Relaxed structures from a DFT study of an O vacancy near the interface of nitrided SiO2 on the polar faces of 4H-SiC

They can include metastable forms and reference structures, such as a clean host or a free molecule. Learned potentials proposed many of the starting structures, and made any amorphous part.

A reaction's end (C83H5N13O61Si122), relaxed in r2SCAN:
284
Lattice="11.0972 0 0 -0.4268 11.089 0 -0.4669 -0.38 26.8402" pbc="T T T"
C 8.002 0.72 0.532
C 2.044 2.07 0.714
C 3.304 7.301 0.684
C 0.223 7.959 0.668
C 10.147 2.948 0.791
C 6.354 6.531 0.75
N 5.02 1.396 0.918
C 1.237 5.073 0.867
N 8.389 8.804 0.875
N 5.42 9.585 0.857
N 2.465 10.267 0.936
N 10.559 10.987 0.891
N 7.111 3.627 0.96
N 4.209 4.302 0.97
N 9.269 5.839 0.992
Si 7.118 10.027 1.242
Si 9.743 1.149 1.303
Si 6.697 1.922 1.34
Si 5.042 7.872 1.272
Si 2.009 8.567 1.316
Si 10.061 9.304 1.283
Si 1.592 0.339 1.36
Si 3.773 2.606 1.358
Si 0.781 3.347 1.421
Si 8.795 4.152 1.417
Si 5.858 4.795 1.431
Si 2.962 5.532 1.426
Si 8.065 7.093 1.39
Si 4.154 10.777 1.354
Si -0.141 6.266 1.457
C 1.591 0.4 3.247
C 9.697 1.156 3.207
C 6.724 1.881 3.233
C 5.006 7.798 3.189
C 2.005 8.52 3.217
C 10.139 9.262 3.199
C 7.142 10.053 3.174
C 4.155 10.758 3.242
C 3.726 2.615 3.254
C 0.759 3.356 3.287
C 8.846 4.111 3.287
C 5.87 4.851 3.296
C 2.898 5.588 3.291
C -0.105 6.312 3.308
C 7.994 7.08 3.266
Si 6.712 8.323 3.848
Si 8.85 10.511 3.837
Si 6.29 0.166 3.869
Si 3.3 0.894 3.886
Si 0.312 1.629 3.879
Si 8.42 2.378 3.88
Si 5.44 3.114 3.892
Si 2.467 3.854 3.907
Si 10.561 4.586 3.913
Si 7.571 5.353 3.91
Si 4.597 6.089 3.898
Si 1.605 6.812 3.899
Si 9.703 7.564 3.895
Si 3.722 9.031 3.854
Si 0.734 9.761 3.865
C 8.847 10.512 5.745
C 6.286 0.17 5.772
C 3.3 0.905 5.781
C 0.311 1.639 5.771
C 8.423 2.384 5.774
C 5.443 3.126 5.781
C 2.459 3.867 5.79
C 10.56 4.602 5.792
C 7.569 5.358 5.792
C 4.591 6.097 5.785
C 1.599 6.825 5.789
C 9.699 7.571 5.782
C 6.705 8.316 5.758
C 3.721 9.037 5.764
C 0.738 9.768 5.765
Si 1.591 0.403 6.392
Si 9.7 1.143 6.384
Si 6.717 1.893 6.406
Si 3.738 2.634 6.403
Si 0.747 3.369 6.399
Si 8.844 4.119 6.395
Si 5.862 4.859 6.41
Si 2.887 5.598 6.406
Si -0.116 6.339 6.399
Si 7.988 7.086 6.405
Si 5.005 7.819 6.407
Si 2.018 8.547 6.413
Si 10.128 9.292 6.402
Si 7.139 10.033 6.396
Si 4.152 10.762 6.403
C 1.592 0.406 8.275
C 9.698 1.146 8.265
C 6.714 1.904 8.297
C 3.74 2.645 8.282
C 0.745 3.379 8.281
C 8.837 4.133 8.268
C 5.855 4.865 8.298
C 2.886 5.605 8.287
C -0.123 6.354 8.276
C 7.988 7.091 8.298
C 5 7.821 8.302
C 2.015 8.555 8.314
C 10.128 9.304 8.299
C 7.135 10.037 8.293
C 4.148 10.768 8.303
Si -0.109 -0.061 8.931
Si 7.995 0.673 8.925
Si 5.004 1.409 8.93
Si 2.042 2.122 8.882
Si 10.102 2.881 8.857
Si 7.138 3.638 8.92
Si 4.152 4.37 8.938
Si 1.171 5.139 8.882
Si 9.276 5.855 8.915
Si 6.28 6.592 8.934
Si 0.3 8.068 8.945
Si 8.42 8.818 8.932
Si 5.429 9.539 8.941
Si 3.296 7.324 8.95
Si 2.439 10.279 8.951
C 2.049 2.118 10.745
C 10.092 2.887 10.706
C 1.169 5.158 10.745
C -0.105 -0.044 10.842
C 7.994 0.687 10.826
C 4.996 1.416 10.826
C 7.143 3.653 10.812
C 4.151 4.379 10.848
C 9.278 5.866 10.81
C 6.279 6.598 10.832
C 8.421 8.834 10.829
C 5.421 9.536 10.845
C 3.285 7.322 10.86
C 0.286 8.074 10.857
C 2.431 10.28 10.867
Si 0.737 3.385 11.147
Si 9.713 1.2 11.44
Si 6.702 1.93 11.424
Si 8.873 4.133 11.405
Si 7.995 7.104 11.429
Si 1.596 0.446 11.505
Si 3.709 2.651 11.457
Si 5.869 4.875 11.468
Si 2.848 5.592 11.484
Si -0.117 6.333 11.479
Si 4.99 7.804 11.493
Si 1.991 8.549 11.492
Si 10.123 9.335 11.482
Si 7.128 10.054 11.453
Si 4.148 10.778 11.467
C 0.736 3.381 12.873
C 6.68 1.95 13.287
C 8.909 4.141 13.297
C 7.998 7.121 13.297
C 7.119 10.071 13.343
C 9.725 1.234 13.353
C 3.69 2.668 13.37
C 5.904 4.891 13.384
C 2.825 5.559 13.422
C -0.127 6.316 13.437
C 4.969 7.779 13.421
C 1.972 8.543 13.381
C 10.112 9.374 13.398
C 4.152 10.771 13.364
C 1.596 0.471 13.505
Si 6.285 0.236 13.942
Si 0.36 1.897 13.906
Si 8.398 2.456 13.88
Si 2.212 3.794 13.887
Si -0.378 4.448 13.881
Si 7.663 5.392 13.906
Si 3.687 9.041 13.947
Si 3.343 0.944 14.01
Si 5.425 3.188 13.979
Si 9.674 7.642 13.963
Si 6.7 8.325 13.97
Si 8.8 10.621 13.965
Si 4.55 6.016 14.055
Si 1.567 6.787 14.082
Si 0.719 9.796 14.088
C 0.725 3.365 15.194
H 8.379 2.545 15.344
O 7.937 5.495 15.529
H 6.715 8.322 15.453
O 3.659 1.031 15.634
O 3.48 8.983 15.574
O 8.563 10.787 15.602
N 6.341 0.507 15.671
N 5.399 3.161 15.744
O 4.531 5.717 15.696
N 9.486 7.826 15.679
N 0.732 9.466 15.841
N 1.621 6.831 15.864
Si 5.084 1.525 16.283
H 0.712 3.343 16.284
Si 2.13 8.468 16.319
Si 8.954 6.373 16.438
Si 7.848 0.453 16.518
Si 4.991 4.532 16.732
O 10.321 5.485 16.698
Si -0.631 8.811 16.716
H 8.387 1.731 17.003
Si 0.59 6.277 17.168
O 6.088 5.211 17.719
O 0.017 7.703 17.727
O 3.9 3.927 17.823
O 8.175 6.817 17.759
O 4.948 1.544 17.902
O 2.587 8.425 17.852
O 9.748 9.704 17.863
O 7.026 10.796 17.88
O 1.135 5.64 18.581
Si 6.863 6.343 18.567
Si 3.989 2.578 18.739
O 0.291 0.626 18.857
O 2.522 1.933 18.929
O 5.949 7.646 18.877
Si 10.004 10.463 19.264
Si 7.495 0.084 19.442
Si 2.411 8.792 19.406
O 2.095 10.38 19.44
Si 1.737 0.706 19.591
O 9.017 -0.224 19.872
O 7.445 5.706 19.922
O 7.356 1.632 19.952
Si 0.648 6.312 20.018
Si 5.425 8.639 20.046
O 5.899 10.193 19.98
O 10.119 6.107 20.123
O 1.319 7.801 20.086
O 3.825 8.566 20.14
O 4.57 2.775 20.223
O -0.37 9.796 20.589
O 8.922 3.76 20.805
Si 8.792 5.395 20.756
O 1.425 0.857 21.191
Si 7.882 2.568 21.203
O 1.203 5.599 21.371
O 6.047 8.121 21.443
Si 5.118 2.571 21.725
O 6.558 3.307 21.794
Si 0.219 10.663 21.853
O 5.442 1.034 22.156
O 8.548 6.012 22.226
O 7.684 10.132 22.172
O 8.543 1.634 22.352
Si 6.596 9.038 22.652
O 10.528 0.015 22.8
O 4.018 3.104 22.765
O 1.278 9.89 22.806
Si 8.944 0.184 22.954
Si 1.305 5.747 22.975
O 2.355 6.889 23.422
O 5.388 9.815 23.38
O 1.838 4.338 23.534
Si 7.729 6.466 23.527
Si 5.302 0.24 23.561
O 7.338 8.023 23.624
O 6.39 5.567 23.678
O -0.085 6.11 23.71
O 3.736 0.203 23.869
Si 3.189 3.631 24.037
Si 2.061 10.331 24.163
O 8.555 -0.034 24.528
O 4.605 7.27 24.642
O 6.127 0.939 24.791
O 4.175 4.648 24.812
Si 5.292 5.81 24.828
O 8.646 6.355 24.83
Si 3.011 7.489 24.764
O 2.607 9.026 24.916
O 2.657 2.494 25.054
Si 10.171 6.005 25.091
O 1.538 0.088 25.15
O -0.041 2.084 25.201
O 8.319 2.354 25.307
Si 7.605 0.876 25.49
O 10.107 4.422 25.465
Si 1.442 1.616 25.682
Si 9.777 2.88 25.811
O 2.552 6.688 26.108
O -0.282 7.145 26.095
O 6.128 5.859 26.203
H 0.825 4.695 26.619

A reaction's end (C83H5N13O61Si122), relaxed in HSE06:
284
Lattice="11.0972 0 0 -0.4268 11.089 0 -0.4669 -0.38 26.8402" pbc="T T T"
C 7.989 0.696 0.556
C 2.03 2.056 0.733
C 3.285 7.29 0.713
C 0.2 7.94 0.706
C 10.127 2.937 0.824
C 6.333 6.513 0.774
C 1.21 5.054 0.89
N 8.371 8.78 0.92
N 5.403 9.56 0.9
N 10.542 10.963 0.925
N 5.005 1.37 0.955
N 7.093 3.602 1.001
N 4.191 4.278 1.004
N 9.243 5.818 1.041
N 2.448 10.242 0.97
Si 9.727 1.128 1.329
Si 5.023 7.849 1.315
Si 10.043 9.281 1.325
Si 7.102 10.001 1.28
Si 1.576 0.318 1.383
Si 6.681 1.895 1.373
Si 3.758 2.582 1.391
Si 0.763 3.326 1.449
Si 2.943 5.511 1.449
Si 8.043 7.07 1.433
Si 1.988 8.544 1.36
Si 4.137 10.751 1.393
Si 8.772 4.13 1.462
Si 5.84 4.772 1.462
Si -0.165 6.243 1.494
C 9.68 1.125 3.233
C 4.99 7.765 3.225
C 10.123 9.23 3.234
C 7.126 10.022 3.208
C 1.575 0.371 3.271
C 6.709 1.846 3.264
C 3.71 2.583 3.283
C 0.743 3.325 3.314
C 8.828 4.079 3.325
C 5.853 4.82 3.326
C 2.879 5.557 3.316
C -0.124 6.279 3.343
C 7.975 7.049 3.304
C 1.988 8.489 3.253
C 4.139 10.724 3.276
Si 6.274 0.131 3.9
Si 3.284 0.86 3.913
Si 0.297 1.595 3.904
Si 8.405 2.343 3.91
Si 5.425 3.08 3.918
Si 2.451 3.821 3.933
Si 10.545 4.551 3.944
Si 7.554 5.32 3.944
Si 4.58 6.054 3.927
Si 1.587 6.778 3.93
Si 9.686 7.529 3.928
Si 6.696 8.29 3.883
Si 3.706 8.996 3.886
Si 0.719 9.73 3.894
Si 8.835 10.478 3.866
C 6.273 0.126 5.799
C 3.287 0.861 5.804
C 0.296 1.595 5.794
C 8.409 2.338 5.801
C 5.43 3.081 5.805
C 2.444 3.822 5.814
C 10.545 4.556 5.821
C 7.554 5.312 5.822
C 4.577 6.051 5.812
C 1.583 6.778 5.817
C 9.684 7.525 5.812
C 6.692 8.271 5.789
C 3.707 8.991 5.791
C 0.723 9.724 5.79
C 8.833 10.468 5.771
Si 1.578 0.358 6.412
Si 9.687 1.097 6.408
Si 6.704 1.847 6.431
Si 3.724 2.588 6.424
Si 0.732 3.322 6.423
Si 8.83 4.071 6.422
Si 5.849 4.81 6.436
Si 2.873 5.55 6.429
Si -0.133 6.291 6.426
Si 7.976 7.037 6.435
Si 4.991 7.772 6.432
Si 2.004 8.501 6.436
Si 10.114 9.246 6.426
Si 7.126 9.986 6.421
Si 4.138 10.716 6.426
C 1.58 0.351 8.29
C 9.686 1.09 8.286
C 6.703 1.848 8.32
C 3.73 2.589 8.301
C 0.732 3.322 8.305
C 8.823 4.073 8.293
C 5.846 4.806 8.324
C 2.875 5.547 8.307
C -0.139 6.293 8.303
C 7.98 7.028 8.328
C 4.99 7.763 8.322
C 2.001 8.496 8.332
C 10.116 9.246 8.318
C 7.124 9.98 8.313
C 4.136 10.712 8.321
Si -0.12 -0.119 8.946
Si 7.984 0.614 8.946
Si 4.993 1.351 8.948
Si 2.032 2.064 8.897
Si 10.087 2.823 8.88
Si 7.129 3.577 8.95
Si 1.16 5.081 8.901
Si 4.141 4.312 8.958
Si 9.263 5.784 8.952
Si 6.269 6.532 8.955
Si 3.285 7.264 8.965
Si 0.288 8.006 8.962
Si 8.409 8.756 8.951
Si 5.417 9.481 8.956
Si 2.426 10.22 8.962
C 10.079 2.818 10.729
C -0.113 -0.112 10.849
C 7.985 0.616 10.841
C 4.987 1.35 10.839
C 2.042 2.052 10.758
C 7.136 3.58 10.844
C 1.162 5.09 10.761
C 6.272 6.529 10.848
C 8.411 8.76 10.843
C 4.145 4.313 10.865
C 9.266 5.771 10.859
C 3.277 7.253 10.87
C 0.274 7.997 10.868
C 5.411 9.469 10.854
C 2.418 10.212 10.871
Si 0.727 3.317 11.154
Si 6.696 1.856 11.448
Si 7.987 7.027 11.447
Si 1.587 0.379 11.509
Si 9.703 1.13 11.451
Si 3.702 2.585 11.469
Si 8.858 4.028 11.477
Si 5.864 4.806 11.486
Si 2.842 5.524 11.498
Si -0.125 6.255 11.501
Si 4.983 7.736 11.498
Si 1.98 8.477 11.49
Si 10.115 9.264 11.48
Si 7.118 9.983 11.463
Si 4.134 10.71 11.465
C 0.725 3.311 12.878
C 9.729 1.148 13.344
C 6.661 1.859 13.305
C 7.997 7.036 13.311
C 7.109 9.992 13.35
C 3.684 2.6 13.379
C 8.89 3.998 13.421
C 5.905 4.817 13.397
C 2.821 5.484 13.434
C 4.967 7.705 13.416
C 1.963 8.464 13.373
C 10.113 9.292 13.386
C 4.125 10.691 13.353
C 1.593 0.401 13.496
C -0.134 6.227 13.452
Si 6.238 0.141 13.941
Si 0.357 1.817 13.896
Si 2.205 3.718 13.889
Si -0.381 4.356 13.917
Si 7.663 5.309 13.942
Si 3.679 8.963 13.925
Si 8.811 10.536 13.947
Si 3.334 0.876 14.011
Si 8.373 2.271 14.032
Si 5.42 3.113 13.989
Si 9.678 7.565 13.956
Si 6.698 8.246 13.975
Si 4.551 5.947 14.053
Si 1.562 6.714 14.086
Si 0.718 9.727 14.065
C 0.737 3.276 15.192
H 6.706 8.24 15.455
O 3.486 8.931 15.547
O 3.651 0.978 15.633
O 7.956 5.446 15.558
O 8.573 10.787 15.576
N 6.306 0.424 15.674
O 4.561 5.673 15.693
N 9.507 7.776 15.666
N 5.417 3.108 15.755
N 0.738 9.419 15.809
N 1.634 6.787 15.863
Si 7.951 0.906 16.026
Si 5.072 1.47 16.288
H 0.734 3.246 16.279
Si 2.13 8.43 16.279
Si 8.999 6.323 16.43
Si 5.038 4.506 16.733
O 10.372 5.449 16.69
Si -0.615 8.773 16.692
Si 0.618 6.262 17.183
O 7.943 1.113 17.624
O 6.136 5.198 17.718
O 0.031 7.686 17.72
O 3.94 3.945 17.825
O 8.254 6.766 17.76
O 2.582 8.424 17.805
O 9.778 9.694 17.814
O 4.921 1.534 17.904
H 10.059 3.409 18.035
H 10.298 2.756 18.297
Si 6.886 6.387 18.515
O 1.159 5.675 18.617
O 5.984 7.727 18.619
Si 4.002 2.6 18.738
O 0.306 0.669 18.768
O 2.518 2 18.906
Si 7.625 0.511 19.099
O 6.072 10.415 19.123
Si 10.006 10.521 19.175
Si 2.488 8.877 19.334
O 2.067 10.434 19.353
Si 1.733 0.758 19.526
O 8.991 -0.114 19.648
Si 5.576 8.935 19.623
O 7.432 5.888 19.945
O 3.991 8.856 19.911
Si 0.688 6.409 20.029
O 7.372 1.793 20.05
O 10.146 6.251 20.123
O 1.459 7.863 20.087
O 4.581 2.803 20.221
O -0.429 9.891 20.553
Si 8.805 5.543 20.735
O 8.907 3.914 20.79
O 6.27 8.582 21.027
O 1.428 0.91 21.121
Si 7.89 2.741 21.268
O 1.184 5.696 21.402
Si 5.118 2.64 21.732
O 6.53 3.426 21.841
Si 0.201 10.75 21.805
O 7.699 10.431 22.108
O 5.458 1.111 22.161
O 8.585 6.079 22.233
O 8.603 1.872 22.439
Si 6.662 9.25 22.423
O 10.552 0.18 22.762
O 3.995 3.139 22.762
O 1.243 9.969 22.773
Si 8.982 0.389 22.969
Si 1.29 5.791 23.006
O 5.388 9.851 23.206
O 7.347 8.152 23.34
Si 5.306 0.253 23.523
O 1.836 4.375 23.526
Si 7.736 6.609 23.476
O 2.344 6.921 23.466
O 6.399 5.723 23.693
O 3.745 0.206 23.847
O -0.091 6.122 23.765
Si 3.187 3.682 24.039
Si 2.033 10.381 24.135
O 8.616 0.052 24.529
O 4.582 7.341 24.7
O 6.14 0.872 24.788
O 4.189 4.71 24.781
Si 5.29 5.887 24.843
O 8.64 6.58 24.797
Si 2.985 7.541 24.802
O 2.538 9.07 24.905
O 1.526 0.164 25.115
O 2.652 2.561 25.077
Si 10.114 6.064 25.113
O -0.043 2.194 25.24
O 8.276 2.373 25.37
Si 7.605 0.872 25.511
O 9.952 4.488 25.491
Si 1.434 1.674 25.693
Si 9.733 2.925 25.849
O 2.537 6.739 26.147
O 6.101 5.883 26.233
O -0.304 7.142 26.154
H 0.779 4.683 26.641

A reaction's end (C83H5N13O61Si122), relaxed in HSE06:
284
Lattice="11.0972 0 0 -0.4268 11.089 0 -0.4669 -0.38 26.8402" pbc="T T T"
C 8.005 0.717 0.548
C 2.049 2.071 0.729
C 3.305 7.303 0.695
C 0.219 7.955 0.676
C 10.147 2.946 0.813
C 6.349 6.532 0.759
N 5.022 1.395 0.942
C 1.235 5.073 0.886
N 8.388 8.803 0.899
N 5.419 9.584 0.883
N 10.561 10.985 0.913
N 7.112 3.626 0.983
N 4.21 4.301 0.993
N 9.266 5.838 1.016
N 2.466 10.265 0.958
Si 9.745 1.146 1.322
Si 5.04 7.872 1.296
Si 2.007 8.565 1.333
Si 10.061 9.302 1.302
Si 7.118 10.025 1.265
Si 1.593 0.338 1.377
Si 6.698 1.92 1.359
Si 3.776 2.606 1.379
Si 0.783 3.346 1.438
Si 8.793 4.152 1.439
Si 2.964 5.533 1.442
Si 8.062 7.092 1.408
Si 4.154 10.776 1.378
Si 5.858 4.795 1.45
Si -0.144 6.264 1.476
C 9.696 1.154 3.222
C 6.724 1.879 3.249
C 5.005 7.797 3.207
C 2.004 8.519 3.231
C 10.139 9.26 3.213
C 7.142 10.053 3.191
C 1.591 0.4 3.261
C 3.726 2.614 3.27
C 0.76 3.355 3.302
C 8.846 4.11 3.305
C 5.87 4.851 3.312
C 2.897 5.588 3.305
C -0.107 6.311 3.324
C 7.991 7.08 3.281
C 4.155 10.757 3.26
Si 8.851 10.509 3.849
Si 6.289 0.165 3.883
Si 3.299 0.893 3.899
Si 0.312 1.627 3.891
Si 8.42 2.376 3.893
Si 5.44 3.113 3.904
Si 2.467 3.854 3.919
Si 10.561 4.585 3.925
Si 7.571 5.353 3.924
Si 4.597 6.089 3.911
Si 1.604 6.812 3.911
Si 9.701 7.563 3.907
Si 6.711 8.323 3.862
Si 3.72 9.03 3.868
Si 0.734 9.761 3.877
C 6.285 0.17 5.782
C 3.3 0.905 5.79
C 0.31 1.638 5.78
C 8.422 2.382 5.783
C 5.443 3.125 5.789
C 2.458 3.867 5.799
C 10.56 4.601 5.801
C 7.568 5.358 5.801
C 4.591 6.097 5.794
C 1.598 6.824 5.798
C 9.697 7.57 5.791
C 6.704 8.316 5.768
C 3.719 9.036 5.773
C 0.737 9.767 5.773
C 8.846 10.51 5.753
Si 1.591 0.402 6.396
Si 9.699 1.141 6.389
Si 6.717 1.892 6.412
Si 3.738 2.633 6.408
Si 0.746 3.368 6.404
Si 8.843 4.118 6.4
Si 5.862 4.858 6.416
Si 2.886 5.597 6.412
Si -0.118 6.339 6.403
Si 7.987 7.085 6.411
Si 5.003 7.819 6.414
Si 2.017 8.546 6.42
Si 10.127 9.291 6.408
Si 7.138 10.032 6.402
Si 4.15 10.761 6.41
C 1.591 0.404 8.276
C 9.697 1.144 8.267
C 6.713 1.903 8.3
C 3.74 2.644 8.284
C 0.744 3.378 8.284
C 8.835 4.132 8.269
C 5.854 4.864 8.301
C 2.886 5.605 8.289
C -0.124 6.353 8.277
C 7.986 7.09 8.301
C 4.999 7.82 8.305
C 2.013 8.553 8.318
C 10.127 9.303 8.301
C 7.133 10.037 8.296
C 4.147 10.767 8.306
Si -0.11 -0.062 8.931
Si 7.994 0.672 8.925
Si 5.002 1.407 8.93
Si 2.042 2.119 8.879
Si 10.1 2.879 8.853
Si 7.136 3.638 8.92
Si 4.15 4.369 8.939
Si 1.17 5.14 8.879
Si 9.275 5.854 8.914
Si 6.278 6.591 8.935
Si 0.299 8.067 8.945
Si 8.419 8.817 8.931
Si 5.427 9.538 8.941
Si 3.294 7.322 8.951
Si 2.437 10.278 8.951
C 2.049 2.115 10.739
C 10.088 2.886 10.699
C 1.168 5.159 10.739
C -0.106 -0.045 10.837
C 7.993 0.686 10.821
C 4.994 1.414 10.822
C 7.141 3.653 10.808
C 4.149 4.378 10.845
C 9.277 5.865 10.806
C 6.278 6.597 10.829
C 8.419 8.834 10.824
C 5.419 9.534 10.842
C 3.283 7.32 10.857
C 0.284 8.072 10.854
C 2.429 10.279 10.863
Si 0.735 3.384 11.128
Si 9.712 1.199 11.431
Si 6.7 1.929 11.415
Si 8.872 4.132 11.397
Si 7.994 7.103 11.421
Si 7.126 10.054 11.446
Si 1.594 0.445 11.5
Si 3.707 2.651 11.45
Si 5.867 4.874 11.463
Si 2.846 5.591 11.479
Si -0.119 6.332 11.474
Si 4.988 7.802 11.488
Si 1.989 8.547 11.484
Si 10.121 9.335 11.475
Si 4.146 10.776 11.46
C 0.734 3.381 12.851
C 9.725 1.234 13.338
C 6.677 1.951 13.276
C 8.91 4.139 13.286
C 7.998 7.122 13.286
C 7.115 10.071 13.332
C 3.686 2.669 13.36
C 5.904 4.889 13.376
C 2.822 5.555 13.414
C -0.129 6.313 13.426
C 4.967 7.776 13.412
C 1.968 8.54 13.37
C 10.109 9.374 13.387
C 4.15 10.769 13.354
C 1.593 0.471 13.492
Si 6.281 0.238 13.93
Si 0.358 1.898 13.883
Si 8.397 2.454 13.864
Si 2.207 3.792 13.868
Si -0.379 4.445 13.862
Si 7.665 5.392 13.893
Si 9.673 7.641 13.95
Si 3.683 9.038 13.934
Si 3.341 0.945 13.995
Si 5.422 3.187 13.969
Si 4.548 6.012 14.046
Si 6.699 8.324 13.956
Si 8.797 10.624 13.951
Si 1.564 6.785 14.072
Si 0.717 9.794 14.072
C 0.721 3.362 15.165
H 8.381 2.537 15.329
H 6.717 8.322 15.437
O 7.947 5.495 15.511
O 3.659 1.032 15.616
O 3.473 8.977 15.558
O 8.558 10.801 15.582
N 6.338 0.515 15.655
N 5.392 3.161 15.732
O 4.527 5.708 15.684
N 9.487 7.826 15.665
N 0.729 9.463 15.82
N 1.617 6.83 15.852
Si 5.078 1.528 16.267
H 0.709 3.336 16.253
Si 2.121 8.467 16.297
Si 8.958 6.372 16.422
Si 7.847 0.471 16.495
Si 4.99 4.529 16.723
O 10.324 5.486 16.683
Si -0.627 8.81 16.698
H 8.384 1.751 16.978
Si 0.587 6.28 17.157
O 6.089 5.213 17.704
O 8.173 6.811 17.739
O 0.015 7.704 17.709
O 3.911 3.926 17.824
O 2.572 8.441 17.831
O 9.77 9.71 17.847
O 4.939 1.543 17.883
O 7.037 10.816 17.858
O 1.125 5.645 18.574
Si 6.867 6.339 18.554
Si 3.988 2.571 18.73
O 0.287 0.634 18.853
O 2.519 1.932 18.916
O 5.957 7.64 18.871
Si 10.012 10.463 19.252
Si 7.505 0.079 19.422
Si 2.408 8.798 19.384
O 2.088 10.384 19.432
Si 1.733 0.71 19.582
O 9.017 -0.252 19.855
O 7.377 1.622 19.942
O 7.456 5.705 19.905
O 5.904 10.191 19.945
Si 0.647 6.319 20.012
Si 5.425 8.642 20.025
O 10.121 6.105 20.124
O 1.321 7.805 20.065
O 3.826 8.571 20.105
O 4.563 2.746 20.219
O -0.36 9.808 20.582
Si 8.794 5.39 20.748
O 8.921 3.757 20.792
O 1.424 0.866 21.18
Si 7.885 2.564 21.191
O 1.198 5.625 21.375
O 6.035 8.142 21.431
Si 5.117 2.561 21.72
O 6.555 3.298 21.77
Si 0.218 10.678 21.846
O 5.445 1.033 22.173
O 8.543 5.994 22.221
O 7.678 10.146 22.171
O 8.543 1.642 22.349
Si 6.597 9.045 22.641
O 10.522 0.025 22.786
O 4.028 3.102 22.764
O 1.274 9.918 22.811
Si 8.941 0.193 22.952
Si 1.305 5.748 22.978
O 2.345 6.888 23.442
O 5.399 9.817 23.387
O 1.852 4.335 23.507
Si 7.736 6.466 23.522
Si 5.31 0.237 23.576
O 7.349 8.022 23.593
O 6.398 5.573 23.699
O -0.077 6.091 23.734
O 3.747 0.196 23.886
Si 3.195 3.633 24.03
Si 2.059 10.341 24.169
O 8.559 -0.025 24.526
O 4.598 7.272 24.636
O 6.135 0.928 24.806
O 4.177 4.653 24.804
Si 5.289 5.817 24.836
O 8.656 6.372 24.823
Si 3.008 7.494 24.774
O 2.59 9.027 24.915
O 2.654 2.509 25.056
Si 10.171 6.005 25.108
O 1.546 0.103 25.159
O -0.033 2.103 25.226
O 8.326 2.348 25.33
Si 7.613 0.871 25.502
O 10.089 4.428 25.495
Si 1.449 1.629 25.695
Si 9.778 2.882 25.835
O 2.57 6.707 26.132
O -0.289 7.138 26.123
O 6.1 5.874 26.222
H 0.815 4.694 26.639
